Relaxed structures: Sr2CuInO3S

In Sr2CuInO3S, one Sr atom in 8 (4-fold site) was replaced by K, Ca or Ba. All runs used one cell of 32 atoms, in which the atoms and the lattice relaxed.

Sr2CuInO3S (P4/nmm), relaxed in r2SCAN (VASP):
{"group": "P4/nmm", "origin": 2, "cell": {"a": 4.096, "c": 15.543}, "sites": [["Cu", "2a", 0.25, 0.75, 0], ["In", "2c", 0.25, 0.25, 0.3], ["O", "2c", 0.25, 0.25, 0.4348], ["O", "4f", 0.25, 0.75, 0.2756], ["S", "2c", 0.25, 0.25, 0.0839], ["Sr", "2c", 0.25, 0.25, 0.587], ["Sr", "2c", 0.25, 0.25, 0.8239]]}

Sr2CuInO3S (P4/nmm), relaxed in PBEsol (VASP):
{"group": "P4/nmm", "origin": 2, "cell": {"a": 4.08, "c": 15.356}, "sites": [["Cu", "2a", 0.25, 0.75, 0], ["In", "2c", 0.25, 0.25, 0.2989], ["O", "2c", 0.25, 0.25, 0.4351], ["O", "4f", 0.25, 0.75, 0.2735], ["S", "2c", 0.25, 0.25, 0.0831], ["Sr", "2c", 0.25, 0.25, 0.5876], ["Sr", "2c", 0.25, 0.25, 0.8258]]}

K substituting for Sr (4-fold site) in Sr2CuInO3S (P4/nmm), 1 in 8, spin-polarized, relaxed in r2SCAN (VASP):
32
Lattice="-4.0899 4.0899 0 -4.0899 -4.0899 0 4.0899 0 15.8506" pbc="T T T"
S -4.09 -2.045 1.212
S -4.09 2.045 1.212
K -6.135 0 2.795
Sr -2.045 0 2.965
O -2.045 -1.985 4.5
O -4.03 0 4.5
O -0.06 0 4.5
O -2.045 1.985 4.5
In -4.09 -2.045 4.812
In -4.09 2.045 4.812
Sr -6.135 0 6.475
Sr -2.045 0 6.514
O -4.09 -2.045 6.914
O -4.09 2.045 6.914
O 2.045 0 8.939
O -2.045 0 8.956
Sr 0 -2.045 9.216
Sr 0 2.045 9.216
In -2.045 0 11.033
In 2.045 0 11.022
O -2.045 -2.046 11.49
O -4.091 0 11.49
O 0.001 0 11.49
O -2.045 2.046 11.49
Sr 0 -2.045 12.967
Sr 0 2.045 12.967
S -2.045 0 14.519
S 2.045 0 14.532
Cu -2.045 -2.039 15.839
Cu -4.084 0 15.839
Cu -0.006 0 15.839
Cu -2.045 2.039 15.839

K substituting for Sr (4-fold site) in Sr2CuInO3S (P4/nmm), 1 in 8, spin-polarized, relaxed in PBEsol (VASP):
32
Lattice="-4.0765 4.0765 0 -4.0765 -4.0765 0 4.0765 0 15.6515" pbc="T T T"
S -4.077 -2.038 1.178
S -4.077 2.038 1.178
K -6.115 0 2.729
Sr -2.038 0 2.891
O -2.038 -1.974 4.418
O -4.013 0 4.418
O -0.064 0 4.418
O -2.038 1.974 4.418
In -4.077 -2.038 4.735
In -4.077 2.038 4.735
Sr -6.115 0 6.393
Sr -2.038 0 6.423
O -4.077 -2.038 6.833
O -4.077 2.038 6.833
O -2.038 0 8.839
O 2.038 0 8.821
Sr 0 -2.038 9.116
Sr 0 2.038 9.116
In -2.038 0 10.916
In 2.038 0 10.902
O -2.038 -2.04 11.381
O -4.078 0 11.381
O 0.002 0 11.381
O -2.038 2.04 11.381
Sr 0 -2.038 12.84
Sr 0 2.038 12.84
S -2.038 0 14.345
S 2.038 0 14.359
Cu -2.038 -2.034 15.627
Cu -4.073 0 15.627
Cu -0.004 0 15.627
Cu -2.038 2.034 15.627

Ca substituting for Sr (4-fold site) in Sr2CuInO3S (P4/nmm), 1 in 8, relaxed in r2SCAN (VASP):
32
Lattice="-4.0907 4.0907 0 -4.0907 -4.0907 0 4.0907 0 15.4275" pbc="T T T"
Cu -6.136 -1.962 0.058
Cu -8.098 0 0.058
Cu -4.174 0 0.058
Cu -6.136 1.962 0.058
S -4.091 -2.045 1.327
S -4.091 2.045 1.327
Sr -2.045 0 2.653
Ca -6.136 0 2.855
O -2.045 -2.078 4.188
O -4.124 0 4.188
O 0.033 0 4.188
O -2.045 2.078 4.188
In -4.091 -2.045 4.571
In -4.091 2.045 4.571
Sr -6.136 0 6.358
Sr -2.045 0 6.361
O -4.091 -2.045 6.674
O -4.091 2.045 6.674
O -2.045 0 8.711
O 2.045 0 8.712
Sr 0 -2.045 9.055
Sr 0 2.045 9.055
In -2.045 0 10.81
In 2.045 0 10.809
O -2.045 -2.046 11.178
O -4.091 0 11.178
O 0.001 0 11.178
O -2.045 2.046 11.178
Sr 0 -2.045 12.738
Sr 0 2.045 12.738
S -2.045 0 14.093
S 2.045 0 14.199

Ca substituting for Sr (4-fold site) in Sr2CuInO3S (P4/nmm), 1 in 8, relaxed in PBEsol (VASP):
32
Lattice="-4.0741 4.0741 0 -4.0741 -4.0741 0 4.0741 0 15.2432" pbc="T T T"
Cu -6.111 -1.956 0.055
Cu -8.068 0 0.055
Cu -4.155 0 0.055
Cu -6.111 1.956 0.055
S -4.074 -2.037 1.299
S -4.074 2.037 1.299
Sr -2.037 0 2.592
Ca -6.111 0 2.792
O -2.037 -2.073 4.104
O -4.11 0 4.104
O 0.035 0 4.104
O -2.037 2.073 4.104
In -4.074 -2.037 4.502
In -4.074 2.037 4.502
Sr -6.111 0 6.271
Sr -2.037 0 6.278
O -4.074 -2.037 6.601
O -4.074 2.037 6.601
O -2.037 0 8.602
O 2.037 0 8.602
Sr 0 -2.037 8.958
Sr 0 2.037 8.958
In -2.037 0 10.7
In 2.037 0 10.697
O -2.037 -2.038 11.076
O -4.075 0 11.076
O 0.001 0 11.076
O -2.037 2.038 11.076
Sr 0 -2.037 12.615
Sr 0 2.037 12.615
S -2.037 0 13.932
S 2.037 0 14.046

Ba substituting for Sr (4-fold site) in Sr2CuInO3S (P4/nmm), 1 in 8, relaxed in r2SCAN (VASP):
32
Lattice="-4.1094 4.1094 0 -4.1094 -4.1094 0 4.1094 0 15.6759" pbc="T T T"
S -4.109 -2.055 1.231
S -4.109 2.055 1.231
Ba -6.164 0 2.667
Sr -2.055 0 2.822
O -2.055 -2.023 4.393
O -4.078 0 4.393
O -0.032 0 4.393
O -2.055 2.023 4.393
In -4.109 -2.055 4.773
In -4.109 2.055 4.773
Sr -6.164 0 6.516
Sr -2.055 0 6.504
O -4.109 -2.055 6.858
O -4.109 2.055 6.858
O -2.055 0 8.876
O 2.055 0 8.876
Sr 0 -2.055 9.22
Sr 0 2.055 9.22
In -2.055 0 10.969
In 2.055 0 10.971
O -2.055 -2.054 11.343
O -4.109 0 11.343
O 0 0 11.343
O -2.055 2.054 11.343
Sr 0 -2.055 12.885
Sr 0 2.055 12.885
S -2.055 0 14.348
S 2.055 0 14.284
Cu 2.055 -2.002 15.614
Cu 0.053 0 15.614
Cu 4.056 0 15.614
Cu 2.055 2.002 15.614

Ba substituting for Sr (4-fold site) in Sr2CuInO3S (P4/nmm), 1 in 8, relaxed in PBEsol (VASP):
32
Lattice="-4.0914 4.0914 0 -4.0914 -4.0914 0 4.0914 0 15.4809" pbc="T T T"
S -4.091 -2.046 1.211
S -4.091 2.046 1.211
Ba -6.137 0 2.608
Sr -2.046 0 2.754
O -2.046 -2.014 4.304
O -4.059 0 4.304
O -0.032 0 4.304
O -2.046 2.014 4.304
In -4.091 -2.046 4.69
In -4.091 2.046 4.69
Sr -6.137 0 6.421
Sr -2.046 0 6.408
O -4.091 -2.046 6.775
O -4.091 2.046 6.775
O -2.046 0 8.759
O 2.046 0 8.759
Sr 0 -2.046 9.112
Sr 0 2.046 9.112
In -2.046 0 10.849
In 2.046 0 10.851
O -2.046 -2.045 11.235
O -4.091 0 11.235
O 0 0 11.235
O -2.046 2.045 11.235
Sr 0 -2.046 12.755
Sr 0 2.046 12.755
S 2.046 0 14.119
S -2.046 0 14.191
Cu 2.046 -1.993 15.423
Cu 0.053 0 15.423
Cu 4.038 0 15.423
Cu 2.046 1.993 15.423
